Relaxed structures from a DFT study of Se on S's site in free-standing monolayer MoSSe (Janus 2H)

They can include metastable forms and reference structures, such as a clean host or a free molecule. Learned potentials proposed many of the starting structures, and made any amorphous part.

A slab (Mo36S35Se37, charge +2, net moment 2 μB), relaxed in r2SCAN+rVV10:
108
Lattice="19.4219 0 0 -9.7109 16.8198 0 0 0 19" pbc="T T F"
Se 3.235 1.869 7.825
Se 6.469 1.866 7.802
Se 9.707 1.871 7.789
Se 12.953 1.87 7.791
Se 16.193 1.867 7.814
Se -1.614 4.668 7.815
Se 1.617 4.664 7.821
Se 4.851 4.669 7.805
Se 8.091 4.671 7.794
Se 11.329 4.67 7.789
Se 14.568 4.671 7.796
Se -3.237 7.47 7.791
Se -0.001 7.47 7.796
Se 3.239 7.471 7.794
Se 6.474 7.47 7.792
Se 9.709 7.475 7.789
Se 12.949 7.475 7.789
Se -4.859 10.279 7.788
Se -1.618 10.277 7.783
Se 1.62 10.274 7.782
Se 4.858 10.278 7.784
Se 8.097 10.279 7.791
Se 11.329 10.278 7.792
Se -6.474 13.085 7.8
Se -3.241 13.082 7.789
Se -0.002 13.084 7.78
Se 3.244 13.085 7.782
Se 6.48 13.082 7.792
Se 9.713 13.087 7.803
Se -8.092 15.888 7.826
Se -4.864 15.889 7.808
Se -1.621 15.888 7.79
Se 1.62 15.886 7.784
Se 4.863 15.889 7.795
Se 8.104 15.891 7.818
Se 0.001 1.87 7.876
Mo 3.239 0 9.516
Mo 9.715 0.001 9.479
Mo 12.945 0 9.481
Mo 1.641 2.812 9.534
Mo 4.865 2.805 9.504
Mo 8.091 2.803 9.487
Mo 11.329 2.799 9.481
Mo 14.565 2.805 9.492
Mo 17.779 2.818 9.529
Mo 0.002 5.616 9.505
Mo 3.237 5.613 9.499
Mo 6.476 5.603 9.489
Mo 9.714 5.607 9.482
Mo 12.943 5.608 9.483
Mo 16.181 5.608 9.493
Mo -4.854 8.412 9.481
Mo -1.622 8.414 9.482
Mo 1.62 8.41 9.482
Mo 4.86 8.414 9.482
Mo 8.09 8.41 9.482
Mo 11.329 8.405 9.482
Mo -3.237 11.208 9.478
Mo 0.004 11.216 9.473
Mo 3.236 11.215 9.474
Mo 6.474 11.208 9.481
Mo 9.715 11.212 9.487
Mo 12.946 11.212 9.485
Mo -8.088 14.006 9.502
Mo -4.85 14.014 9.492
Mo -1.62 14.017 9.477
Mo 1.62 14.013 9.472
Mo 4.86 14.016 9.481
Mo 8.089 14.013 9.497
Mo -3.234 16.814 9.493
Mo 6.471 16.813 9.503
Mo 9.717 16.798 9.533
S 3.265 1.87 11.041
S 6.485 1.863 11.016
S 9.712 1.867 11.002
S 12.943 1.867 11.005
S 16.158 1.862 11.029
S -1.628 4.699 11.03
S 1.627 4.695 11.033
S 4.86 4.68 11.019
S 8.099 4.673 11.007
S 11.328 4.668 11.002
S 14.557 4.677 11.01
S -3.24 7.481 11.006
S -0.003 7.493 11.011
S 3.242 7.489 11.009
S 6.475 7.475 11.005
S 9.709 7.476 11.003
S 12.949 7.477 11.002
S -4.855 10.278 11.001
S -1.614 10.284 10.997
S 1.619 10.282 10.996
S 4.852 10.282 10.999
S 8.093 10.277 11.004
S 11.33 10.271 11.005
S -6.464 13.073 11.014
S -3.23 13.074 11.003
S 0.001 13.083 10.994
S 3.238 13.082 10.995
S 6.467 13.071 11.007
S 9.708 13.074 11.016
S -8.077 15.861 11.038
S -4.845 15.878 11.022
S -1.609 15.882 11.003
S 1.618 15.879 10.997
S 4.844 15.88 11.009
S 8.082 15.866 11.031
Se -0.004 1.873 11.22

A slab (Mo36S35Se37, charge +1, net moment 1 μB), relaxed in r2SCAN+rVV10:
108
Lattice="19.4219 0 0 -9.7109 16.8198 0 0 0 19" pbc="T T F"
Se 3.235 1.869 7.821
Se 6.471 1.868 7.805
Se 9.708 1.868 7.797
Se 12.947 1.868 7.794
Se 16.189 1.869 7.809
Se -1.616 4.67 7.811
Se 1.618 4.668 7.818
Se 4.853 4.669 7.807
Se 8.09 4.67 7.8
Se 11.327 4.671 7.795
Se 14.567 4.671 7.796
Se -3.237 7.475 7.795
Se 0.001 7.471 7.802
Se 3.238 7.473 7.801
Se 6.473 7.472 7.799
Se 9.709 7.473 7.796
Se 12.947 7.475 7.794
Se -4.856 10.279 7.794
Se -1.618 10.279 7.794
Se 1.619 10.277 7.794
Se 4.856 10.276 7.795
Se 8.093 10.277 7.796
Se 11.329 10.278 7.796
Se -6.473 13.082 7.801
Se -3.238 13.083 7.797
Se -0.001 13.083 7.794
Se 3.239 13.082 7.793
Se 6.476 13.08 7.796
Se 9.712 13.082 7.801
Se -8.091 15.888 7.818
Se -4.859 15.887 7.808
Se -1.621 15.886 7.799
Se 1.618 15.886 7.794
Se 4.859 15.886 7.798
Se 8.098 15.887 7.811
Se 0.001 1.869 7.865
Mo 9.712 -0.001 9.487
Mo 12.946 -0.001 9.486
Mo 1.638 2.814 9.525
Mo 4.862 2.803 9.503
Mo 8.093 2.802 9.492
Mo 11.328 2.801 9.486
Mo 14.561 2.803 9.489
Mo 17.782 2.816 9.519
Mo -3.241 5.611 9.49
Mo -0.001 5.612 9.503
Mo 3.239 5.611 9.5
Mo 6.475 5.605 9.494
Mo 9.711 5.605 9.488
Mo 12.945 5.607 9.485
Mo -4.856 8.41 9.485
Mo -1.62 8.412 9.487
Mo 1.619 8.412 9.49
Mo 4.857 8.41 9.49
Mo 8.092 8.408 9.488
Mo 11.329 8.408 9.486
Mo -6.474 11.211 9.488
Mo -3.237 11.212 9.486
Mo 0.001 11.214 9.485
Mo 3.237 11.213 9.485
Mo 6.474 11.21 9.487
Mo 9.711 11.21 9.489
Mo -8.089 14.009 9.496
Mo -4.853 14.014 9.494
Mo -1.618 14.016 9.488
Mo 1.619 14.015 9.484
Mo 4.856 14.014 9.486
Mo 8.09 14.011 9.493
Mo -6.47 16.817 9.51
Mo -3.235 16.817 9.496
Mo 6.471 16.816 9.498
Mo 9.712 16.796 9.522
S 3.258 1.867 11.031
S 6.481 1.866 11.016
S 9.713 1.867 11.007
S 12.942 1.867 11.005
S 16.161 1.865 11.02
S -1.631 4.693 11.022
S 1.625 4.693 11.027
S 4.86 4.676 11.017
S 8.095 4.672 11.01
S 11.329 4.671 11.004
S 14.561 4.674 11.006
S -3.241 7.481 11.006
S -0.001 7.486 11.012
S 3.239 7.483 11.012
S 6.475 7.476 11.009
S 9.711 7.474 11.006
S 12.947 7.475 11.003
S -4.855 10.277 11.005
S -1.618 10.281 11.004
S 1.619 10.282 11.005
S 4.855 10.28 11.005
S 8.092 10.276 11.006
S 11.33 10.275 11.006
S -6.47 13.074 11.012
S -3.234 13.078 11.007
S 0.002 13.082 11.004
S 3.237 13.081 11.003
S 6.47 13.076 11.007
S 9.71 13.074 11.011
S -8.08 15.865 11.026
S -4.847 15.878 11.019
S -1.614 15.883 11.009
S 1.619 15.883 11.004
S 4.849 15.88 11.008
S 8.08 15.867 11.022
Se -0.004 1.869 11.207

A slab (Mo36S35Se37), relaxed in r2SCAN+rVV10:
108
Lattice="19.4219 0 0 -9.7109 16.8198 0 0 0 19" pbc="T T F"
Se 3.236 1.869 7.817
Se 6.473 1.868 7.804
Se 9.71 1.868 7.798
Se 12.947 1.868 7.797
Se 16.188 1.869 7.81
Se -1.617 4.671 7.812
Se 1.618 4.67 7.815
Se 4.855 4.671 7.804
Se 8.092 4.671 7.8
Se 11.329 4.672 7.797
Se 14.567 4.672 7.8
Se -3.237 7.476 7.799
Se 0 7.473 7.803
Se 3.238 7.475 7.8
Se 6.475 7.474 7.799
Se 9.711 7.474 7.798
Se 12.948 7.475 7.798
Se -4.855 10.279 7.799
Se -1.618 10.279 7.798
Se 1.619 10.279 7.796
Se 4.857 10.278 7.796
Se 8.094 10.277 7.798
Se 11.33 10.278 7.799
Se -6.473 13.081 7.803
Se -3.238 13.082 7.8
Se -0.001 13.082 7.797
Se 3.238 13.082 7.795
Se 6.476 13.081 7.797
Se 9.713 13.082 7.802
Se -8.091 15.887 7.817
Se -4.858 15.886 7.808
Se -1.62 15.885 7.8
Se 1.618 15.885 7.796
Se 4.859 15.886 7.8
Se 8.097 15.886 7.812
Se 0.001 1.869 7.864
Mo 6.477 -0.001 9.495
Mo 9.711 -0.001 9.488
Mo 1.639 2.816 9.521
Mo 4.862 2.803 9.498
Mo 8.094 2.802 9.491
Mo 11.328 2.802 9.487
Mo 14.56 2.803 9.491
Mo 17.782 2.816 9.518
Mo -3.241 5.612 9.493
Mo -0.001 5.612 9.502
Mo 3.24 5.612 9.496
Mo 6.476 5.607 9.492
Mo 9.711 5.605 9.489
Mo 12.947 5.606 9.489
Mo -4.856 8.411 9.489
Mo -1.619 8.412 9.49
Mo 1.62 8.413 9.49
Mo 4.857 8.411 9.488
Mo 8.093 8.409 9.489
Mo 11.33 8.409 9.489
Mo -6.473 11.211 9.491
Mo -3.236 11.213 9.489
Mo 0.001 11.214 9.488
Mo 3.238 11.213 9.486
Mo 6.474 11.211 9.487
Mo 9.711 11.211 9.49
Mo -8.089 14.01 9.497
Mo -4.853 14.014 9.494
Mo -1.617 14.016 9.49
Mo 1.619 14.016 9.486
Mo 4.855 14.014 9.487
Mo 8.091 14.01 9.493
Mo -6.468 16.817 9.507
Mo 3.236 16.818 9.487
Mo 6.471 16.817 9.498
Mo 9.712 16.796 9.52
S 3.259 1.869 11.031
S 6.481 1.868 11.018
S 9.713 1.867 11.012
S 12.942 1.866 11.011
S 16.161 1.866 11.024
S -1.629 4.693 11.026
S 1.626 4.694 11.028
S 4.86 4.676 11.018
S 8.094 4.672 11.013
S 11.329 4.671 11.011
S 14.562 4.674 11.013
S -3.239 7.481 11.014
S 0.001 7.486 11.017
S 3.24 7.484 11.014
S 6.475 7.477 11.012
S 9.711 7.474 11.012
S 12.948 7.475 11.012
S -4.854 10.277 11.013
S -1.617 10.281 11.012
S 1.62 10.282 11.011
S 4.856 10.28 11.01
S 8.092 10.277 11.011
S 11.33 10.276 11.013
S -6.47 13.075 11.017
S -3.234 13.079 11.015
S 0.002 13.082 11.011
S 3.237 13.081 11.009
S 6.47 13.076 11.012
S 9.71 13.075 11.016
S -8.08 15.867 11.029
S -4.847 15.88 11.023
S -1.614 15.883 11.014
S 1.618 15.883 11.01
S 4.849 15.88 11.013
S 8.08 15.867 11.025
Se -0.002 1.87 11.205

A slab (Mo36S35Se37), relaxed in HSE06:
108
Lattice="19.289 0 0 -9.6445 16.7047 0 0 0 19" pbc="T T F"
Se 3.211 1.857 7.824
Se 6.429 1.856 7.806
Se 9.645 1.856 7.802
Se 12.861 1.855 7.807
Se 16.077 1.857 7.825
Se -1.607 4.637 7.825
Se 1.606 4.638 7.825
Se 4.82 4.639 7.809
Se 8.036 4.64 7.801
Se 11.253 4.64 7.802
Se 14.469 4.639 7.81
Se -3.214 7.424 7.807
Se 0 7.42 7.812
Se 3.214 7.424 7.806
Se 6.429 7.424 7.801
Se 9.645 7.424 7.799
Se 12.86 7.424 7.802
Se -4.822 10.209 7.802
Se -1.607 10.208 7.804
Se 1.607 10.208 7.804
Se 4.822 10.209 7.802
Se 8.037 10.209 7.802
Se 11.252 10.209 7.801
Se -6.43 12.993 7.806
Se -3.215 12.993 7.803
Se 0 12.993 7.803
Se 3.216 12.994 7.804
Se 6.43 12.994 7.807
Se 9.644 12.995 7.809
Se -8.039 15.78 7.824
Se -4.827 15.779 7.811
Se -1.609 15.777 7.803
Se 1.609 15.777 7.804
Se 4.826 15.779 7.813
Se 8.039 15.779 7.825
Se -0.001 1.857 7.875
Mo 6.432 -0.001 9.488
Mo 9.644 0 9.485
Mo 12.857 -0.001 9.49
Mo 1.628 2.797 9.523
Mo 4.829 2.784 9.494
Mo 8.039 2.784 9.485
Mo 11.25 2.784 9.485
Mo 14.46 2.784 9.496
Mo 17.66 2.797 9.524
Mo -3.219 5.575 9.496
Mo 0 5.574 9.505
Mo 3.218 5.575 9.495
Mo 6.431 5.569 9.485
Mo 9.644 5.568 9.482
Mo 12.857 5.569 9.486
Mo -4.823 8.354 9.485
Mo -1.608 8.355 9.49
Mo 1.608 8.355 9.49
Mo 4.823 8.354 9.485
Mo 8.037 8.352 9.482
Mo 11.252 8.352 9.483
Mo -6.429 11.135 9.485
Mo -3.214 11.137 9.485
Mo 0 11.137 9.486
Mo 3.215 11.137 9.486
Mo 6.429 11.135 9.486
Mo 9.645 11.134 9.486
Mo -8.033 13.915 9.494
Mo -4.82 13.919 9.489
Mo -1.607 13.92 9.485
Mo 1.607 13.92 9.486
Mo 4.821 13.919 9.49
Mo 8.034 13.914 9.495
Mo -6.425 16.703 9.504
Mo 6.425 16.702 9.505
Mo 9.645 16.681 9.523
S 3.239 1.855 11.021
S 6.438 1.855 11.005
S 9.644 1.856 11.001
S 12.85 1.855 11.006
S 16.05 1.854 11.023
S 4.83 4.644 11.006
S 8.039 4.641 10.999
S 11.249 4.641 11
S 14.459 4.645 11.008
S -1.618 4.663 11.023
S 1.618 4.663 11.022
S -3.219 7.433 11.006
S 0 7.436 11.011
S 3.219 7.433 11.006
S 6.432 7.426 11
S 9.644 7.424 10.998
S 12.857 7.426 11
S -4.822 10.209 11.001
S -1.608 10.212 11.003
S 1.608 10.212 11.003
S 4.822 10.209 11.001
S 8.037 10.206 11
S 11.252 10.206 11
S -6.424 12.985 11.005
S -3.212 12.991 11.002
S 0 12.993 11.001
S 3.212 12.991 11.003
S 6.425 12.985 11.006
S 9.645 12.984 11.007
S -8.023 15.757 11.021
S -4.813 15.771 11.009
S -1.605 15.775 11.002
S 1.604 15.775 11.003
S 4.813 15.771 11.011
S 8.024 15.756 11.022
Se 0 1.856 11.201

A slab (Mo36S35Se37, charge -1, net moment 1 μB), relaxed in r2SCAN+rVV10:
108
Lattice="19.4219 0 0 -9.7109 16.8198 0 0 0 19" pbc="T T F"
Se 3.234 1.87 7.819
Se 6.473 1.868 7.802
Se 9.711 1.868 7.797
Se 12.949 1.868 7.801
Se 16.188 1.869 7.818
Se -1.617 4.67 7.818
Se 1.617 4.67 7.819
Se 4.854 4.671 7.804
Se 8.092 4.672 7.798
Se 11.331 4.672 7.797
Se 14.569 4.671 7.804
Se -3.236 7.475 7.801
Se 0 7.472 7.806
Se 3.237 7.475 7.801
Se 6.474 7.475 7.797
Se 9.711 7.475 7.796
Se 12.949 7.475 7.797
Se -4.855 10.279 7.798
Se -1.618 10.278 7.799
Se 1.618 10.278 7.798
Se 4.856 10.279 7.797
Se 8.093 10.279 7.797
Se 11.329 10.279 7.797
Se -6.474 13.083 7.803
Se -3.238 13.083 7.8
Se -0.001 13.082 7.798
Se 3.237 13.083 7.798
Se 6.474 13.083 7.801
Se 9.712 13.083 7.804
Se -8.094 15.888 7.82
Se -4.859 15.888 7.808
Se -1.62 15.886 7.8
Se 1.619 15.886 7.799
Se 4.859 15.887 7.806
Se 8.095 15.888 7.819
Se 0 1.869 7.872
Mo 6.476 -0.001 9.492
Mo 9.711 0 9.486
Mo 12.946 -0.001 9.491
Mo 1.641 2.817 9.524
Mo 4.862 2.804 9.495
Mo 8.095 2.803 9.488
Mo 11.328 2.803 9.486
Mo 14.56 2.804 9.494
Mo 17.78 2.817 9.524
Mo -3.24 5.613 9.495
Mo 0 5.613 9.503
Mo 3.241 5.612 9.497
Mo 6.476 5.608 9.488
Mo 9.712 5.606 9.484
Mo 12.947 5.608 9.488
Mo -4.856 8.412 9.486
Mo -1.618 8.412 9.491
Mo 1.619 8.413 9.49
Mo 4.857 8.411 9.485
Mo 8.093 8.409 9.486
Mo 11.33 8.41 9.485
Mo -6.473 11.211 9.488
Mo -3.237 11.214 9.487
Mo 0 11.214 9.485
Mo 3.237 11.214 9.487
Mo 6.474 11.211 9.486
Mo 9.711 11.211 9.487
Mo -8.09 14.01 9.496
Mo -4.854 14.015 9.491
Mo -1.618 14.016 9.488
Mo 1.618 14.016 9.486
Mo 4.854 14.014 9.489
Mo 8.09 14.01 9.497
Mo -6.47 16.818 9.507
Mo 6.469 16.817 9.504
Mo 9.711 16.795 9.524
S 3.262 1.869 11.028
S 6.481 1.869 11.012
S 9.712 1.867 11.007
S 12.941 1.869 11.011
S 16.159 1.867 11.027
S -1.628 4.696 11.027
S 1.627 4.695 11.027
S 4.863 4.676 11.013
S 8.096 4.674 11.006
S 11.327 4.673 11.006
S 14.561 4.675 11.012
S -3.241 7.483 11.011
S 0.001 7.486 11.016
S 3.242 7.485 11.011
S 6.475 7.477 11.006
S 9.712 7.474 11.005
S 12.947 7.478 11.006
S -4.854 10.278 11.007
S -1.618 10.283 11.008
S 1.618 10.282 11.008
S 4.856 10.278 11.006
S 8.093 10.277 11.006
S 11.329 10.276 11.007
S -6.469 13.076 11.012
S -3.236 13.08 11.009
S 0.001 13.081 11.007
S 3.235 13.081 11.008
S 6.468 13.074 11.011
S 9.711 13.072 11.013
S -8.08 15.865 11.028
S -4.846 15.879 11.017
S -1.615 15.885 11.009
S 1.614 15.884 11.008
S 4.847 15.878 11.015
S 8.079 15.866 11.027
Se 0 1.869 11.204

A slab (Mo36S35Se37, charge -1, net moment 1 μB), relaxed in r2SCAN+rVV10:
108
Lattice="19.4219 0 0 -9.7109 16.8198 0 0 0 19" pbc="T T F"
Se 3.236 1.869 7.82
Se 6.474 1.868 7.806
Se 9.71 1.868 7.8
Se 12.948 1.867 7.8
Se 16.188 1.869 7.814
Se -1.617 4.67 7.815
Se 1.618 4.67 7.818
Se 4.855 4.671 7.807
Se 8.092 4.671 7.802
Se 11.329 4.671 7.799
Se 14.567 4.671 7.802
Se -3.236 7.475 7.801
Se 0 7.472 7.805
Se 3.238 7.475 7.802
Se 6.475 7.474 7.801
Se 9.711 7.474 7.8
Se 12.948 7.475 7.799
Se -4.855 10.278 7.8
Se -1.618 10.278 7.8
Se 1.619 10.278 7.799
Se 4.856 10.278 7.798
Se 8.094 10.278 7.8
Se 11.33 10.278 7.801
Se -6.473 13.082 7.805
Se -3.238 13.082 7.803
Se -0.001 13.082 7.799
Se 3.237 13.082 7.798
Se 6.475 13.081 7.801
Se 9.713 13.082 7.805
Se -8.091 15.887 7.821
Se -4.858 15.887 7.81
Se -1.62 15.885 7.802
Se 1.618 15.885 7.799
Se 4.859 15.886 7.804
Se 8.097 15.886 7.816
Se 0.001 1.869 7.871
Mo 6.476 -0.001 9.496
Mo 9.711 -0.001 9.488
Mo 1.641 2.817 9.524
Mo 4.862 2.804 9.499
Mo 8.095 2.803 9.49
Mo 11.328 2.802 9.489
Mo 14.56 2.803 9.492
Mo 17.78 2.816 9.52
Mo -3.241 5.611 9.494
Mo -0.001 5.612 9.502
Mo 3.241 5.612 9.496
Mo 6.476 5.607 9.493
Mo 9.711 5.606 9.488
Mo 12.947 5.606 9.488
Mo -4.856 8.41 9.488
Mo -1.619 8.412 9.49
Mo 1.619 8.412 9.491
Mo 4.858 8.412 9.488
Mo 8.094 8.409 9.488
Mo 11.33 8.409 9.489
Mo -6.473 11.211 9.49
Mo -3.236 11.212 9.49
Mo 0 11.213 9.487
Mo 3.238 11.213 9.486
Mo 6.474 11.21 9.489
Mo 9.712 11.211 9.49
Mo -8.089 14.01 9.499
Mo -4.853 14.014 9.494
Mo -1.618 14.016 9.489
Mo 1.619 14.015 9.488
Mo 4.854 14.014 9.488
Mo 8.091 14.01 9.494
Mo -6.468 16.818 9.507
Mo 3.235 16.818 9.488
Mo 6.471 16.816 9.501
Mo 9.712 16.795 9.522
S 3.261 1.868 11.03
S 6.482 1.87 11.015
S 9.711 1.867 11.01
S 12.942 1.866 11.009
S 16.16 1.866 11.023
S -1.628 4.693 11.025
S 1.627 4.696 11.026
S 4.86 4.676 11.016
S 8.096 4.672 11.01
S 11.329 4.672 11.008
S 14.56 4.673 11.011
S -3.24 7.482 11.011
S -0.001 7.485 11.015
S 3.241 7.483 11.012
S 6.476 7.479 11.01
S 9.711 7.474 11.008
S 12.949 7.474 11.008
S -4.855 10.276 11.009
S -1.616 10.279 11.009
S 1.62 10.283 11.008
S 4.855 10.279 11.008
S 8.094 10.276 11.009
S 11.33 10.277 11.01
S -6.468 13.074 11.015
S -3.233 13.08 11.012
S 0 13.08 11.008
S 3.237 13.08 11.008
S 6.47 13.077 11.01
S 9.709 13.074 11.014
S -8.079 15.867 11.028
S -4.848 15.879 11.02
S -1.613 15.883 11.012
S 1.618 15.884 11.008
S 4.847 15.879 11.013
S 8.081 15.865 11.025
Se -0.002 1.869 11.202

A slab (Mo36S35Se37, charge -2), relaxed in r2SCAN+rVV10:
108
Lattice="19.4219 0 0 -9.7109 16.8198 0 0 0 19" pbc="T T F"
Se 3.235 1.87 7.821
Se 6.475 1.869 7.804
Se 9.712 1.869 7.8
Se 12.95 1.868 7.805
Se 16.189 1.869 7.821
Se -1.616 4.67 7.821
Se 1.619 4.67 7.821
Se 4.856 4.672 7.806
Se 8.093 4.672 7.799
Se 11.332 4.672 7.799
Se 14.569 4.672 7.806
Se -3.235 7.475 7.805
Se 0.002 7.472 7.81
Se 3.238 7.475 7.805
Se 6.475 7.475 7.799
Se 9.712 7.476 7.799
Se 12.95 7.475 7.8
Se -4.853 10.279 7.8
Se -1.616 10.278 7.802
Se 1.62 10.278 7.802
Se 4.856 10.279 7.8
Se 8.094 10.28 7.799
Se 11.331 10.28 7.799
Se -6.472 13.083 7.804
Se -3.236 13.083 7.801
Se 0.001 13.082 7.802
Se 3.239 13.083 7.802
Se 6.475 13.083 7.805
Se 9.712 13.084 7.806
Se -8.093 15.888 7.82
Se -4.857 15.888 7.809
Se -1.618 15.886 7.801
Se 1.621 15.886 7.802
Se 4.86 15.888 7.809
Se 8.095 15.888 7.821
Se 0.001 1.869 7.876
Mo 6.478 -0.002 9.491
Mo 9.712 0 9.487
Mo 1.644 2.817 9.525
Mo 4.863 2.805 9.496
Mo 8.096 2.804 9.487
Mo 11.328 2.805 9.488
Mo 14.561 2.805 9.497
Mo 17.78 2.817 9.525
Mo -3.24 5.611 9.496
Mo 0.001 5.612 9.506
Mo 3.243 5.611 9.496
Mo 6.477 5.608 9.488
Mo 9.713 5.606 9.485
Mo 12.947 5.608 9.488
Mo -4.856 8.413 9.488
Mo -1.617 8.413 9.492
Mo 1.62 8.413 9.492
Mo 4.859 8.412 9.488
Mo 8.093 8.411 9.485
Mo 11.331 8.411 9.485
Mo -6.471 11.211 9.487
Mo -3.235 11.214 9.487
Mo 0.002 11.213 9.488
Mo 3.238 11.213 9.488
Mo 6.475 11.21 9.488
Mo 9.712 11.211 9.488
Mo -8.089 14.011 9.496
Mo -4.851 14.016 9.491
Mo -1.617 14.017 9.488
Mo 1.62 14.017 9.488
Mo 4.854 14.016 9.492
Mo 8.092 14.011 9.496
Mo -6.468 16.817 9.505
Mo 3.236 16.818 9.492
Mo 6.47 16.817 9.506
Mo 9.712 16.792 9.524
S 3.263 1.867 11.025
S 6.484 1.869 11.008
S 9.712 1.869 11.005
S 12.94 1.869 11.009
S 16.161 1.867 11.026
S -1.628 4.695 11.026
S 1.631 4.695 11.026
S 4.865 4.677 11.011
S 8.096 4.674 11.004
S 11.329 4.674 11.005
S 14.56 4.677 11.011
S -3.24 7.483 11.009
S 0.002 7.486 11.015
S 3.242 7.483 11.009
S 6.478 7.477 11.005
S 9.712 7.476 11.002
S 12.947 7.477 11.005
S -4.854 10.279 11.006
S -1.618 10.282 11.007
S 1.62 10.282 11.007
S 4.857 10.279 11.006
S 8.094 10.277 11.005
S 11.331 10.277 11.004
S -6.468 13.075 11.009
S -3.233 13.081 11.007
S 0.001 13.082 11.005
S 3.236 13.08 11.007
S 6.471 13.075 11.009
S 9.713 13.074 11.011
S -8.077 15.865 11.025
S -4.845 15.881 11.014
S -1.614 15.885 11.007
S 1.617 15.885 11.007
S 4.848 15.881 11.015
S 8.08 15.865 11.025
Se 0.001 1.869 11.201

A slab (Mo36S35Se37, charge -2, net moment 2 μB), relaxed in r2SCAN+rVV10:
108
Lattice="19.4219 0 0 -9.7109 16.8198 0 0 0 19" pbc="T T F"
Se 3.234 1.868 7.821
Se 6.473 1.868 7.804
Se 9.711 1.868 7.799
Se 12.949 1.868 7.804
Se 16.188 1.869 7.821
Se -1.617 4.669 7.821
Se 1.617 4.669 7.821
Se 4.854 4.671 7.805
Se 8.092 4.671 7.799
Se 11.33 4.671 7.798
Se 14.568 4.671 7.806
Se -3.236 7.474 7.804
Se 0 7.471 7.809
Se 3.236 7.474 7.804
Se 6.473 7.474 7.799
Se 9.711 7.475 7.798
Se 12.948 7.475 7.799
Se -4.855 10.279 7.798
Se -1.618 10.277 7.801
Se 1.618 10.277 7.8
Se 4.855 10.278 7.799
Se 8.093 10.279 7.798
Se 11.33 10.279 7.799
Se -6.474 13.083 7.804
Se -3.237 13.082 7.801
Se 0 13.082 7.8
Se 3.238 13.082 7.801
Se 6.474 13.083 7.804
Se 9.711 13.083 7.806
Se -8.094 15.887 7.82
Se -4.859 15.887 7.809
Se -1.619 15.885 7.8
Se 1.62 15.885 7.801
Se 4.859 15.887 7.809
Se 8.094 15.887 7.821
Se 0 1.868 7.875
Mo 9.711 -0.001 9.486
Mo 1.642 2.816 9.524
Mo 4.861 2.804 9.496
Mo 8.095 2.803 9.487
Mo 11.327 2.804 9.487
Mo 14.56 2.804 9.496
Mo 17.779 2.817 9.524
Mo -3.241 5.61 9.496
Mo -0.001 5.611 9.505
Mo 3.242 5.61 9.496
Mo 6.475 5.607 9.487
Mo 9.711 5.605 9.485
Mo 12.945 5.607 9.487
Mo -4.857 8.412 9.486
Mo -1.618 8.412 9.491
Mo 1.618 8.413 9.491
Mo 4.857 8.411 9.487
Mo 8.092 8.41 9.484
Mo 11.33 8.41 9.485
Mo -6.472 11.21 9.487
Mo -3.237 11.213 9.486
Mo 0.001 11.212 9.487
Mo 3.236 11.213 9.486
Mo 6.474 11.21 9.487
Mo 9.711 11.21 9.487
Mo -8.09 14.01 9.496
Mo -4.852 14.015 9.491
Mo -1.619 14.017 9.487
Mo 1.619 14.016 9.487
Mo 4.853 14.015 9.491
Mo 8.091 14.01 9.496
Mo -6.47 16.816 9.505
Mo -3.234 16.817 9.491
Mo 3.235 16.817 9.491
Mo 6.469 16.816 9.505
Mo 9.712 16.791 9.524
S 3.262 1.866 11.025
S 6.482 1.868 11.008
S 9.711 1.868 11.004
S 12.939 1.868 11.008
S 16.16 1.866 11.025
S -1.629 4.694 11.025
S 1.629 4.694 11.025
S 4.863 4.676 11.011
S 8.095 4.673 11.004
S 11.327 4.673 11.004
S 14.559 4.676 11.01
S -3.241 7.483 11.008
S 0 7.485 11.014
S 3.241 7.482 11.008
S 6.476 7.476 11.004
S 9.711 7.475 11.001
S 12.946 7.477 11.004
S -4.855 10.278 11.005
S -1.619 10.282 11.006
S 1.619 10.281 11.006
S 4.855 10.278 11.004
S 8.092 10.276 11.004
S 11.33 10.276 11.003
S -6.469 13.074 11.008
S -3.234 13.08 11.006
S 0 13.081 11.004
S 3.235 13.079 11.006
S 6.469 13.074 11.008
S 9.712 13.073 11.01
S -8.078 15.864 11.025
S -4.846 15.88 11.013
S -1.615 15.883 11.006
S 1.616 15.884 11.006
S 4.847 15.88 11.014
S 8.079 15.865 11.025
Se 0 1.868 11.202
